Relaxed surfaces of HgMoO4 (I41/a)

Miller indices refer to the conventional cell with roughly a = 5.2 Å, c = 11.6 Å. A slab's termination, or an adsorbate's site, needn't be the most stable one. Unless it was free, the lattice is the bulk crystal's, which may come from another functional.

A (001) slab (16 Hg, 16 Mo and 64 O atoms), relaxed in r2SCAN+U with the first 32 atoms held:
96
Lattice="10.4999 0 0 0 10.4999 0 0 0 25.0256" pbc="T T F"
Hg 1.312 0 11.098
Hg 6.562 0 11.098
Mo 3.937 2.625 11.098
Mo 9.187 2.625 11.098
Hg 1.312 5.25 11.098
Hg 6.562 5.25 11.098
Mo 3.937 7.875 11.098
Mo 9.187 7.875 11.098
O 4.74 1.371 12.078
O 9.99 1.371 12.078
O 3.135 3.879 12.078
O 8.385 3.879 12.078
O 4.74 6.621 12.078
O 9.99 6.621 12.078
O 3.135 9.129 12.078
O 8.385 9.129 12.078
O 2.115 1.371 12.947
O 7.365 1.371 12.947
O 0.51 3.879 12.947
O 5.76 3.879 12.947
O 2.115 6.621 12.947
O 7.365 6.621 12.947
O 0.51 9.129 12.947
O 5.76 9.129 12.947
Hg 3.937 0 13.927
Hg 9.187 0 13.927
Mo 1.312 2.625 13.927
Mo 6.562 2.625 13.927
Hg 3.937 5.25 13.927
Hg 9.187 5.25 13.927
Mo 1.312 7.875 13.927
Mo 6.562 7.875 13.927
O 4.379 4.532 7.097
O 9.637 4.535 7.092
O 2.979 1.185 7.297
O 8.222 1.193 7.299
O 4.741 9.412 7.309
O 9.982 9.416 7.302
O 2.692 6.775 7.358
O 7.949 6.772 7.361
Mo 3.625 5.537 8.243
Mo 8.879 5.532 8.244
Hg 1.122 8.014 8.243
Hg 6.373 8.015 8.24
Mo 3.876 0.075 8.299
Mo 9.123 0.077 8.295
Hg 1.332 2.63 8.408
Hg 6.58 2.627 8.421
O 5.211 1.014 9.145
O 10.465 1.011 9.134
O 2.421 4.431 9.119
O 7.676 4.428 9.12
O 4.986 6.279 9.169
O 10.234 6.272 9.178
O 2.634 9.664 9.234
O 7.885 9.662 9.232
O 7.968 1.746 10.143
O 2.713 1.754 10.144
O 5.101 3.547 10.124
O 10.354 3.54 10.125
O 5.15 8.804 10.139
O 10.402 8.8 10.136
O 2.649 7.04 10.19
O 7.895 7.042 10.193
O 2.596 8.702 14.842
O 7.873 8.677 14.827
O 0.161 1.698 14.914
O 5.411 1.697 14.904
O 2.563 3.475 14.865
O 7.793 3.499 14.875
O 5.362 6.928 14.897
O 0.099 6.963 14.893
O 0.07 4.232 15.84
O 2.623 6.071 15.788
O 7.891 6.057 15.812
O 5.542 9.454 15.82
O 2.869 0.788 15.92
O 8.097 0.797 15.877
O 5.31 4.216 15.89
O 0.29 9.48 15.951
Hg 3.926 2.61 16.62
Hg 9.176 2.624 16.591
Mo 6.662 5.125 16.737
Mo 1.384 5.161 16.721
Hg 4.186 7.689 16.78
Hg 9.396 7.731 16.809
Mo 1.699 10.172 16.834
Mo 6.888 10.206 16.759
O 2.277 4.038 17.719
O 7.57 3.991 17.72
O 0.508 6.313 17.714
O 5.813 6.277 17.745
O 2.643 8.908 17.678
O 7.806 8.969 17.658
O 6.125 0.718 17.894
O 1.023 0.67 18.029

A (001) slab (16 Hg, 16 Mo and 64 O atoms), relaxed in r2SCAN+U with the first 32 atoms held:
96
Lattice="10.4999 0 0 0 10.4999 0 0 0 25.0256" pbc="T T F"
Hg 1.312 0 9.8
Hg 6.562 0 9.8
Mo 3.937 2.625 9.8
Mo 9.187 2.625 9.8
Hg 1.312 5.25 9.8
Hg 6.562 5.25 9.8
Mo 3.937 7.875 9.8
Mo 9.187 7.875 9.8
O 4.74 1.371 10.78
O 9.99 1.371 10.78
O 3.135 3.879 10.78
O 8.385 3.879 10.78
O 4.74 6.621 10.78
O 9.99 6.621 10.78
O 3.135 9.129 10.78
O 8.385 9.129 10.78
O 2.115 1.371 11.649
O 7.365 1.371 11.649
O 0.51 3.879 11.649
O 5.76 3.879 11.649
O 2.115 6.621 11.649
O 7.365 6.621 11.649
O 0.51 9.129 11.649
O 5.76 9.129 11.649
Hg 3.937 0 12.629
Hg 9.187 0 12.629
Mo 1.312 2.625 12.629
Mo 6.562 2.625 12.629
Hg 3.937 5.25 12.629
Hg 9.187 5.25 12.629
Mo 1.312 7.875 12.629
Mo 6.562 7.875 12.629
O 4.388 4.529 5.801
O 9.639 4.529 5.802
O 2.985 1.192 6.002
O 8.233 1.19 6
O 4.744 9.415 6.009
O 9.993 9.414 6.009
O 2.701 6.771 6.063
O 7.95 6.77 6.063
Mo 3.63 5.532 6.948
Mo 8.88 5.532 6.948
Hg 1.125 8.014 6.943
Hg 6.375 8.014 6.943
Mo 3.879 0.075 7.001
Mo 9.129 0.075 6.999
Hg 1.331 2.627 7.117
Hg 6.581 2.627 7.118
O 5.214 1.012 7.849
O 10.464 1.013 7.846
O 2.424 4.429 7.822
O 7.674 4.429 7.823
O 4.987 6.276 7.878
O 10.236 6.277 7.879
O 2.633 9.663 7.931
O 7.884 9.664 7.932
O 2.713 1.75 8.849
O 7.964 1.751 8.847
O 5.101 3.545 8.825
O 10.351 3.545 8.826
O 5.148 8.804 8.838
O 10.399 8.805 8.839
O 2.646 7.042 8.893
O 7.896 7.043 8.893
O 2.604 8.708 13.536
O 7.852 8.708 13.538
O 0.149 1.706 13.604
O 5.399 1.706 13.604
O 2.535 3.502 13.582
O 7.786 3.499 13.582
O 0.101 6.946 13.591
O 5.35 6.947 13.59
O 2.616 6.089 14.498
O 7.863 6.086 14.497
O 0.262 9.475 14.547
O 2.823 0.824 14.604
O 8.076 0.821 14.608
O 0.035 4.239 14.584
O 5.284 4.239 14.585
O 5.513 9.475 14.557
Hg 3.918 2.624 15.311
Hg 9.168 2.623 15.312
Mo 1.371 5.176 15.429
Mo 6.619 5.179 15.432
Hg 4.121 7.74 15.485
Hg 9.377 7.734 15.488
Mo 1.615 10.223 15.479
Mo 6.874 10.216 15.485
O 2.267 4.059 16.427
O 7.513 4.065 16.432
O 0.508 6.336 16.421
O 5.753 6.342 16.421
O 2.544 8.985 16.366
O 7.805 8.976 16.368
O 0.854 0.727 16.622
O 6.12 0.717 16.635

A (001) slab (16 Hg, 16 Mo and 64 O atoms), relaxed in r2SCAN+U with the first 32 atoms held:
96
Lattice="10.4999 0 0 0 10.4999 0 0 0 25.0256" pbc="T T F"
O 4.388 4.529 5.846
O 9.639 4.529 5.847
O 2.985 1.192 6.047
O 8.233 1.19 6.045
O 2.701 6.771 6.108
O 7.95 6.77 6.108
O 4.744 9.415 6.053
O 9.993 9.414 6.053
Mo 3.879 0.075 7.045
Mo 9.129 0.075 7.044
Mo 3.63 5.532 6.993
Mo 8.88 5.532 6.993
Hg 1.125 8.014 6.988
Hg 6.375 8.014 6.988
Hg 1.331 2.627 7.162
Hg 6.581 2.627 7.163
O 5.214 1.012 7.893
O 10.464 1.013 7.891
O 2.424 4.429 7.867
O 7.674 4.429 7.868
O 4.987 6.276 7.923
O 10.236 6.277 7.924
O 2.633 9.663 7.975
O 7.884 9.664 7.977
O 2.713 1.75 8.893
O 7.964 1.751 8.892
O 5.101 3.545 8.87
O 10.351 3.545 8.871
O 2.646 7.042 8.938
O 7.896 7.043 8.938
O 5.148 8.804 8.883
O 10.399 8.805 8.883
Hg 1.256 5.254 9.82
Hg 6.507 5.254 9.82
Mo 3.961 7.824 9.831
Mo 9.211 7.825 9.831
Hg 1.336 10.4 9.849
Hg 6.586 10.4 9.849
Mo 3.952 2.604 9.86
Mo 9.202 2.604 9.86
O 4.854 1.348 10.771
O 10.104 1.347 10.77
O 2.999 3.784 10.82
O 8.248 3.782 10.821
O 4.769 6.55 10.764
O 10.018 6.55 10.764
O 3.201 9.033 10.875
O 8.451 9.033 10.875
O 2.198 1.231 11.616
O 7.448 1.229 11.616
O 0.3 3.752 11.615
O 5.551 3.752 11.614
O 2.106 6.553 11.824
O 7.357 6.551 11.827
O 0.571 8.927 11.91
O 5.822 8.926 11.911
Mo 1.188 2.437 12.475
Mo 6.439 2.437 12.473
Hg 3.865 5.142 12.684
Hg 9.115 5.141 12.684
Hg 3.973 10.275 12.771
Hg 9.222 10.275 12.77
Mo 1.346 7.715 12.926
Mo 6.596 7.715 12.929
O 0.079 1.485 13.488
O 5.329 1.486 13.486
O 2.264 3.316 13.557
O 7.514 3.315 13.557
O 0.037 6.729 13.742
O 5.286 6.728 13.743
O 2.719 8.581 13.743
O 7.97 8.581 13.745
O 2.45 5.962 14.54
O 7.697 5.964 14.542
O 5.017 4.12 14.696
O 10.266 4.12 14.694
O 0.372 9.216 14.7
O 5.624 9.212 14.7
O 2.838 0.656 14.854
O 8.088 0.655 14.854
Hg 3.835 2.462 15.251
Hg 9.083 2.463 15.251
Mo 1.18 5.056 15.464
Mo 6.428 5.057 15.467
Hg 4.064 7.546 15.664
Hg 9.316 7.546 15.666
Mo 1.65 10.012 15.699
Mo 6.902 10.01 15.699
O 2.05 3.942 16.439
O 7.301 3.944 16.442
O 0.399 6.209 16.54
O 5.647 6.209 16.543
O 2.571 8.789 16.614
O 7.823 8.789 16.616
O 0.809 0.465 16.818
O 6.057 0.462 16.817

A (001) slab with H2O added as an adsorbate (2 H, 16 Hg, 16 Mo and 65 O atoms), relaxed in r2SCAN+U with the first 32 atoms held:
99
Lattice="10.4999 0 0 0 10.4999 0 0 0 25.0256" pbc="T T F"
O 4.388 4.529 5.846
O 9.639 4.529 5.847
O 2.985 1.192 6.047
O 8.233 1.19 6.045
O 2.701 6.771 6.108
O 7.95 6.77 6.108
O 4.744 9.415 6.053
O 9.993 9.414 6.053
Mo 3.879 0.075 7.045
Mo 9.129 0.075 7.044
Mo 3.63 5.532 6.993
Mo 8.88 5.532 6.993
Hg 1.125 8.014 6.988
Hg 6.375 8.014 6.988
Hg 1.331 2.627 7.162
Hg 6.581 2.627 7.163
O 5.214 1.012 7.893
O 10.464 1.013 7.891
O 2.424 4.429 7.867
O 7.674 4.429 7.868
O 4.987 6.276 7.923
O 10.236 6.277 7.924
O 2.633 9.663 7.975
O 7.884 9.664 7.977
O 2.713 1.75 8.893
O 7.964 1.751 8.892
O 5.101 3.545 8.87
O 10.351 3.545 8.871
O 2.646 7.042 8.938
O 7.896 7.043 8.938
O 5.148 8.804 8.883
O 10.399 8.805 8.883
Hg 1.263 5.253 9.809
Hg 6.512 5.287 9.802
Mo 3.961 7.841 9.83
Mo 9.198 7.864 9.836
Hg 1.341 10.451 9.848
Hg 6.592 10.472 9.844
Mo 3.966 2.594 9.864
Mo 9.201 2.617 9.858
O 4.855 1.324 10.776
O 10.115 1.4 10.8
O 3.05 3.755 10.85
O 8.331 3.835 10.814
O 4.793 6.59 10.772
O 10.061 6.642 10.809
O 8.422 9.087 10.85
O 3.155 9.005 10.904
O 5.704 3.803 11.519
O 2.229 1.278 11.625
O 7.507 1.366 11.716
O 0.447 3.884 11.703
O 5.801 9.083 11.728
O 2.157 6.473 11.824
O 0.533 9.06 11.791
O 7.406 6.667 11.869
Mo 1.348 2.566 12.532
Mo 6.612 2.682 12.541
Hg 3.998 10.403 12.652
Hg 9.255 10.482 12.714
Hg 3.772 5.35 12.77
Hg 9.191 5.263 12.751
Mo 1.266 7.76 12.756
Mo 6.603 7.928 12.818
O 0.158 1.719 13.538
O 7.761 3.633 13.517
O 5.478 1.831 13.62
O 2.452 3.371 13.64
O 10.499 6.891 13.678
O 7.894 8.834 13.739
O 5.36 7.095 13.756
O 2.458 8.494 13.8
O 5.06 4.504 14.281
O 5.418 9.695 14.438
O 2.756 0.726 14.454
O 0.105 9.608 14.631
O 8.009 0.975 14.822
O 7.66 6.211 14.757
O 10.27 4.324 15.202
O 2.273 5.962 15.218
Hg 4.01 2.526 15.27
Hg 9.167 2.6 15.347
Mo 6.182 5.452 15.395
Mo 6.576 0.017 15.517
Mo 1.477 10.412 15.454
Hg 9.008 8.037 15.629
Mo 0.866 5.465 16.133
Hg 3.771 7.899 16.152
O 0.793 1.124 16.445
O 5.628 1.069 16.505
O 6.707 4.217 16.455
O 5.247 6.549 16.49
O 7.297 9.288 16.548
O 2.319 9.263 16.568
O 10.441 6.884 16.713
O 3.73 3.303 17.34
H 2.911 3.865 17.473
O 1.487 4.64 17.514
H 4.511 3.814 17.59

A (001) slab with H2O added as an adsorbate (2 H, 16 Hg, 16 Mo and 65 O atoms), relaxed in r2SCAN+U with the first 32 atoms held:
99
Lattice="10.4999 0 0 0 10.4999 0 0 0 25.0256" pbc="T T F"
O 4.388 4.529 5.846
O 9.639 4.529 5.847
O 2.985 1.192 6.047
O 8.233 1.19 6.045
O 2.701 6.771 6.108
O 7.95 6.77 6.108
O 4.744 9.415 6.053
O 9.993 9.414 6.053
Mo 3.879 0.075 7.045
Mo 9.129 0.075 7.044
Mo 3.63 5.532 6.993
Mo 8.88 5.532 6.993
Hg 1.125 8.014 6.988
Hg 6.375 8.014 6.988
Hg 1.331 2.627 7.162
Hg 6.581 2.627 7.163
O 5.214 1.012 7.893
O 10.464 1.013 7.891
O 2.424 4.429 7.867
O 7.674 4.429 7.868
O 4.987 6.276 7.923
O 10.236 6.277 7.924
O 2.633 9.663 7.975
O 7.884 9.664 7.977
O 2.713 1.75 8.893
O 7.964 1.751 8.892
O 5.101 3.545 8.87
O 10.351 3.545 8.871
O 2.646 7.042 8.938
O 7.896 7.043 8.938
O 5.148 8.804 8.883
O 10.399 8.805 8.883
Hg 1.26 5.28 9.803
Hg 6.522 5.257 9.812
Mo 9.214 7.838 9.831
Mo 3.946 7.866 9.834
Hg 1.343 10.48 9.843
Mo 3.953 2.62 9.856
Mo 9.219 2.585 9.863
Hg 6.594 10.437 9.853
O 10.101 1.317 10.772
O 4.855 1.392 10.799
O 3.081 3.841 10.806
O 4.807 6.634 10.798
O 10.034 6.573 10.775
O 3.175 9.101 10.84
O 8.312 3.741 10.868
O 8.407 8.998 10.9
O 7.487 1.246 11.629
O 0.474 3.799 11.569
O 5.695 3.872 11.673
O 0.533 9.087 11.682
O 2.23 1.392 11.767
O 7.392 6.468 11.837
O 2.157 6.678 11.816
O 5.799 9.031 11.782
Mo 6.596 2.551 12.512
Mo 1.383 2.707 12.62
Hg 3.956 5.27 12.697
Hg 9.076 5.317 12.748
Hg 9.248 10.409 12.664
Hg 4.016 10.489 12.703
Mo 6.517 7.745 12.774
Mo 1.356 7.941 12.769
O 5.399 1.714 13.518
O 2.592 3.646 13.545
O 7.679 3.347 13.629
O 0.245 1.85 13.707
O 5.218 6.882 13.679
O 0.141 7.1 13.725
O 2.645 8.863 13.677
O 7.716 8.484 13.813
O 10.447 4.498 14.267
O 0.188 9.709 14.397
O 7.994 0.65 14.504
O 5.361 9.522 14.577
O 2.5 6.262 14.71
O 2.772 1 14.842
O 7.693 5.838 14.943
Hg 9.397 2.488 15.403
Hg 3.991 2.564 15.406
Mo 1.05 5.426 15.381
Mo 6.757 10.266 15.448
Mo 1.335 0.016 15.503
O 5.266 4.163 15.485
Hg 3.824 7.939 15.477
Mo 6.876 4.787 16.085
Hg 9.058 7.778 16.192
O 1.67 4.213 16.401
O 6.034 0.905 16.494
O 0.371 1.054 16.522
O 0.096 6.499 16.479
O 2.026 9.283 16.513
O 8.005 3.515 16.631
O 7.535 9.057 16.571
O 6.53 5.795 17.449
H 5.493 6.996 17.509
O 4.813 7.735 17.486
H 5.299 8.537 17.715

A (001) slab with H2O added as an adsorbate (2 H, 16 Hg, 16 Mo and 65 O atoms), relaxed in r2SCAN+U with the first 32 atoms held:
99
Lattice="10.4999 0 0 0 10.4999 0 0 0 25.0256" pbc="T T F"
O 4.388 4.529 5.846
O 9.639 4.529 5.847
O 2.985 1.192 6.047
O 8.233 1.19 6.045
O 2.701 6.771 6.108
O 7.95 6.77 6.108
O 4.744 9.415 6.053
O 9.993 9.414 6.053
Mo 3.879 0.075 7.045
Mo 9.129 0.075 7.044
Mo 3.63 5.532 6.993
Mo 8.88 5.532 6.993
Hg 1.125 8.014 6.988
Hg 6.375 8.014 6.988
Hg 1.331 2.627 7.162
Hg 6.581 2.627 7.163
O 5.214 1.012 7.893
O 10.464 1.013 7.891
O 2.424 4.429 7.867
O 7.674 4.429 7.868
O 4.987 6.276 7.923
O 10.236 6.277 7.924
O 2.633 9.663 7.975
O 7.884 9.664 7.977
O 2.713 1.75 8.893
O 7.964 1.751 8.892
O 5.101 3.545 8.87
O 10.351 3.545 8.871
O 2.646 7.042 8.938
O 7.896 7.043 8.938
O 5.148 8.804 8.883
O 10.399 8.805 8.883
Hg 1.255 5.278 9.803
Hg 6.51 5.266 9.808
Mo 9.217 7.829 9.829
Mo 3.928 7.89 9.835
Hg 6.587 10.444 9.848
Mo 3.939 2.635 9.859
Mo 9.218 2.584 9.861
Hg 1.333 10.477 9.855
O 10.124 1.332 10.767
O 4.843 1.415 10.804
O 3.082 3.894 10.786
O 10.046 6.56 10.76
O 4.784 6.666 10.815
O 3.161 9.156 10.805
O 8.344 3.768 10.866
O 8.426 8.996 10.9
O 7.514 1.295 11.572
O 2.251 1.461 11.733
O 0.477 3.838 11.678
O 5.724 3.878 11.684
O 7.39 6.496 11.782
O 2.135 6.775 11.813
O 0.532 9.115 11.795
O 5.79 9.064 11.762
Mo 6.651 2.571 12.507
Mo 1.413 2.71 12.672
Hg 3.959 5.287 12.683
Mo 6.525 7.752 12.719
Hg 9.279 10.398 12.676
Hg 4.016 10.497 12.696
Hg 9.151 5.247 12.755
Mo 1.33 7.928 12.867
O 5.489 1.691 13.515
O 7.769 3.376 13.602
O 2.653 3.653 13.566
O 5.253 6.88 13.649
O 0.297 1.761 13.708
O 10.496 7.032 13.669
O 2.593 8.968 13.719
O 7.723 8.502 13.766
O 8.041 0.665 14.428
O 0.097 4.392 14.475
O 2.401 6.454 14.496
O 5.345 9.51 14.619
O 0.178 9.577 14.586
O 2.825 1.014 14.752
O 7.835 5.859 14.851
Hg 9.46 2.412 15.448
Hg 4.073 2.553 15.373
O 5.365 4.166 15.366
Mo 1.174 5.488 15.417
Mo 6.784 10.313 15.416
Hg 3.962 7.99 15.483
Mo 1.444 10.482 15.498
Hg 9.139 7.84 15.801
Mo 6.968 4.796 15.976
O 6.102 1 16.436
O 0.542 1.086 16.508
O 2.132 4.542 16.49
O 0.189 6.554 16.455
O 7.617 9.156 16.489
O 8.061 3.528 16.589
O 2.224 9.354 16.552
H 3.496 5.833 17.112
O 6.553 5.793 17.316
O 4.037 6.631 17.27
H 4.97 6.319 17.403

A (001) slab with H2O added as an adsorbate (2 H, 16 Hg, 16 Mo and 65 O atoms), relaxed in r2SCAN+U with the first 32 atoms held:
99
Lattice="10.4999 0 0 0 10.4999 0 0 0 25.0256" pbc="T T F"
O 4.388 4.529 5.846
O 9.639 4.529 5.847
O 2.985 1.192 6.047
O 8.233 1.19 6.045
O 2.701 6.771 6.108
O 7.95 6.77 6.108
O 4.744 9.415 6.053
O 9.993 9.414 6.053
Mo 3.879 0.075 7.045
Mo 9.129 0.075 7.044
Mo 3.63 5.532 6.993
Mo 8.88 5.532 6.993
Hg 1.125 8.014 6.988
Hg 6.375 8.014 6.988
Hg 1.331 2.627 7.162
Hg 6.581 2.627 7.163
O 5.214 1.012 7.893
O 10.464 1.013 7.891
O 2.424 4.429 7.867
O 7.674 4.429 7.868
O 4.987 6.276 7.923
O 10.236 6.277 7.924
O 2.633 9.663 7.975
O 7.884 9.664 7.977
O 2.713 1.75 8.893
O 7.964 1.751 8.892
O 5.101 3.545 8.87
O 10.351 3.545 8.871
O 2.646 7.042 8.938
O 7.896 7.043 8.938
O 5.148 8.804 8.883
O 10.399 8.805 8.883
Hg 1.258 5.252 9.808
Hg 6.517 5.284 9.8
Mo 3.962 7.836 9.828
Mo 9.196 7.867 9.837
Mo 3.965 2.594 9.862
Mo 9.199 2.617 9.858
Hg 1.336 10.446 9.853
Hg 6.593 10.46 9.851
O 4.855 1.327 10.779
O 10.107 1.398 10.798
O 3.044 3.761 10.841
O 8.315 3.832 10.813
O 4.792 6.578 10.761
O 10.055 6.643 10.812
O 8.428 9.096 10.845
O 3.167 9 10.911
O 5.673 3.806 11.525
O 2.211 1.283 11.624
O 7.506 1.349 11.702
O 0.427 3.873 11.691
O 2.157 6.459 11.808
O 7.386 6.675 11.85
O 0.534 9.058 11.792
O 5.824 9.072 11.766
Mo 1.322 2.559 12.532
Mo 6.59 2.656 12.521
Hg 3.812 5.292 12.713
Hg 9.178 5.25 12.738
Mo 1.266 7.739 12.74
Hg 3.996 10.376 12.658
Hg 9.243 10.465 12.731
Mo 6.587 7.891 12.854
O 0.125 1.722 13.536
O 7.72 3.613 13.504
O 5.463 1.803 13.597
O 2.432 3.382 13.628
O 0.007 6.873 13.67
O 5.272 7.067 13.706
O 2.45 8.457 13.802
O 7.883 8.837 13.77
O 2.743 0.701 14.431
O 5.035 4.468 14.351
O 5.396 9.667 14.473
O 7.601 6.259 14.589
O 0.101 9.612 14.652
O 7.956 0.976 14.87
O 10.219 4.329 15.147
Hg 3.962 2.536 15.247
Hg 9.106 2.614 15.349
Mo 6.227 5.418 15.376
O 2.216 5.948 15.367
Mo 1.502 10.37 15.465
Mo 6.511 0.037 15.561
Hg 8.981 8.031 15.571
Hg 3.814 7.835 16.135
Mo 0.756 5.444 16.18
O 6.938 4.244 16.385
O 0.865 1.085 16.483
O 5.514 1.101 16.515
O 5.346 6.537 16.481
O 2.355 9.203 16.552
O 7.224 9.334 16.606
O 10.297 6.855 16.746
O 3.622 3.391 17.309
H 2.708 3.755 17.487
O 1.274 4.55 17.56
H 3.811 2.708 17.961

A (001) slab (16 Hg, 16 Mo and 64 O atoms), relaxed in r2SCAN+U with the first 32 atoms held:
96
Lattice="10.4999 0 0 0 10.4999 0 0 0 25.0256" pbc="T T F"
O 4.388 4.529 5.846
O 9.639 4.529 5.847
O 2.985 1.192 6.047
O 8.233 1.19 6.045
O 2.701 6.771 6.108
O 7.95 6.77 6.108
O 4.744 9.415 6.053
O 9.993 9.414 6.053
Mo 3.879 0.075 7.045
Mo 9.129 0.075 7.044
Mo 3.63 5.532 6.993
Mo 8.88 5.532 6.993
Hg 1.125 8.014 6.988
Hg 6.375 8.014 6.988
Hg 1.331 2.627 7.162
Hg 6.581 2.627 7.163
O 5.214 1.012 7.893
O 10.464 1.013 7.891
O 2.424 4.429 7.867
O 7.674 4.429 7.868
O 4.987 6.276 7.923
O 10.236 6.277 7.924
O 2.633 9.663 7.975
O 7.884 9.664 7.977
O 2.713 1.75 8.893
O 7.964 1.751 8.892
O 5.101 3.545 8.87
O 10.351 3.545 8.871
O 2.646 7.042 8.938
O 7.896 7.043 8.938
O 5.148 8.804 8.883
O 10.399 8.805 8.883
Hg 1.332 0.009 9.84
Hg 1.247 5.284 9.797
Hg 6.538 5.254 9.811
Mo 9.211 7.848 9.837
Mo 3.94 7.876 9.832
Mo 3.95 2.63 9.854
Mo 9.22 2.584 9.865
Hg 6.594 10.444 9.856
O 10.084 1.306 10.774
O 4.837 1.395 10.806
O 3.082 3.856 10.793
O 10.048 6.587 10.771
O 4.841 6.672 10.808
O 3.156 9.12 10.812
O 8.309 3.718 10.878
O 8.358 8.982 10.909
O 0.48 3.793 11.568
O 0.471 9.093 11.6
O 7.476 1.222 11.669
O 5.698 3.862 11.66
O 7.443 6.443 11.822
O 2.19 6.705 11.816
O 5.779 9.078 11.846
O 2.179 1.459 11.881
Mo 6.581 2.548 12.528
Hg 4.029 0.056 12.721
Mo 1.365 2.794 12.71
Hg 3.976 5.281 12.659
Mo 6.531 7.737 12.741
Mo 1.383 8.022 12.698
Hg 9.213 10.451 12.679
Hg 9.058 5.404 12.829
O 5.36 1.724 13.532
O 2.68 8.955 13.549
O 7.646 3.348 13.642
O 2.617 3.751 13.578
O 5.253 6.861 13.641
O 0.225 1.942 13.828
O 0.317 7.183 13.807
O 7.663 8.446 13.849
O 0.043 4.599 14.143
O 0.225 9.799 14.264
O 7.9 0.609 14.555
O 2.761 1.058 14.934
O 5.293 9.467 14.889
O 2.636 6.266 15.034
O 7.726 5.838 15.063
Hg 9.404 2.538 15.419
Mo 1.085 5.42 15.413
Hg 3.853 7.979 15.402
Mo 1.327 0.012 15.488
Hg 4.003 2.593 15.493
O 5.301 4.145 15.628
Mo 6.768 10.262 15.63
Mo 6.928 4.764 16.214
Hg 9.05 7.714 16.325
O 1.556 4.084 16.355
O 2.013 9.191 16.401
O 0.047 6.376 16.521
O 0.332 0.919 16.573
O 6.127 0.957 16.655
O 8.086 3.463 16.708
O 7.656 9.106 16.706
O 6.653 5.721 17.59

A (001) slab with NH3 added as an adsorbate (3 H, 16 Hg, 16 Mo, 1 N and 64 O atoms), relaxed in r2SCAN+U with the first 32 atoms held:
100
Lattice="10.4999 0 0 0 10.4999 0 0 0 25.0256" pbc="T T F"
O 4.388 4.529 5.846
O 9.639 4.529 5.847
O 2.985 1.192 6.047
O 8.233 1.19 6.045
O 2.701 6.771 6.108
O 7.95 6.77 6.108
O 4.744 9.415 6.053
O 9.993 9.414 6.053
Mo 3.879 0.075 7.045
Mo 9.129 0.075 7.044
Mo 3.63 5.532 6.993
Mo 8.88 5.532 6.993
Hg 1.125 8.014 6.988
Hg 6.375 8.014 6.988
Hg 1.331 2.627 7.162
Hg 6.581 2.627 7.163
O 5.214 1.012 7.893
O 10.464 1.013 7.891
O 2.424 4.429 7.867
O 7.674 4.429 7.868
O 4.987 6.276 7.923
O 10.236 6.277 7.924
O 2.633 9.663 7.975
O 7.884 9.664 7.977
O 2.713 1.75 8.893
O 7.964 1.751 8.892
O 5.101 3.545 8.87
O 10.351 3.545 8.871
O 2.646 7.042 8.938
O 7.896 7.043 8.938
O 5.148 8.804 8.883
O 10.399 8.805 8.883
Hg 6.572 0.005 9.845
Hg 1.258 5.252 9.799
Hg 6.502 5.277 9.806
Mo 3.945 7.865 9.831
Mo 9.195 7.857 9.838
Hg 1.325 10.436 9.837
Mo 3.952 2.612 9.864
Mo 9.199 2.617 9.859
O 4.845 1.376 10.801
O 10.083 1.39 10.811
O 3.049 3.816 10.817
O 8.342 3.828 10.826
O 10.057 6.631 10.801
O 4.818 6.661 10.815
O 3.144 9.026 10.886
O 8.381 9.05 10.869
O 2.168 1.331 11.518
O 5.708 3.849 11.534
O 0.443 3.847 11.728
O 7.469 1.334 11.769
O 2.156 6.472 11.798
O 7.415 6.645 11.836
O 0.516 9.04 11.831
O 5.77 9.23 11.807
Mo 1.311 2.505 12.521
Mo 6.565 2.671 12.572
Hg 3.857 5.345 12.664
Hg 9.17 5.21 12.775
Mo 1.263 7.723 12.759
Mo 6.666 7.96 12.76
Hg 4.17 10.345 12.811
Hg 9.206 10.467 12.753
O 0.129 1.64 13.517
O 5.415 1.895 13.64
O 2.508 3.334 13.586
O 7.757 3.565 13.563
O 0.006 6.839 13.689
O 7.903 8.828 13.719
O 5.454 7.241 13.791
O 2.453 8.433 13.823
O 2.738 0.638 14.202
O 5.145 4.587 14.227
O 7.781 6.151 14.73
O 0.122 9.537 14.703
O 10.39 4.212 15.139
O 2.447 5.816 15.103
O 5.472 9.799 15.081
O 8.012 0.944 15.165
Hg 3.618 2.804 15.269
Hg 9.193 2.585 15.424
Mo 6.303 5.386 15.376
Mo 1.585 10.32 15.364
Hg 9.243 7.811 15.668
Mo 1.096 5.254 16.081
Hg 3.922 7.843 16.08
Mo 6.828 10.347 16.063
O 1.04 1.11 16.345
O 6.808 4.114 16.413
O 5.383 6.47 16.484
O 2.484 9.244 16.494
O 7.709 8.948 16.716
O 0.239 6.655 16.769
N 4.305 2.722 17.249
H 5.071 3.392 17.345
O 6.156 0.688 17.401
O 1.774 4.329 17.358
H 4.704 1.805 17.488
H 3.511 2.997 17.827
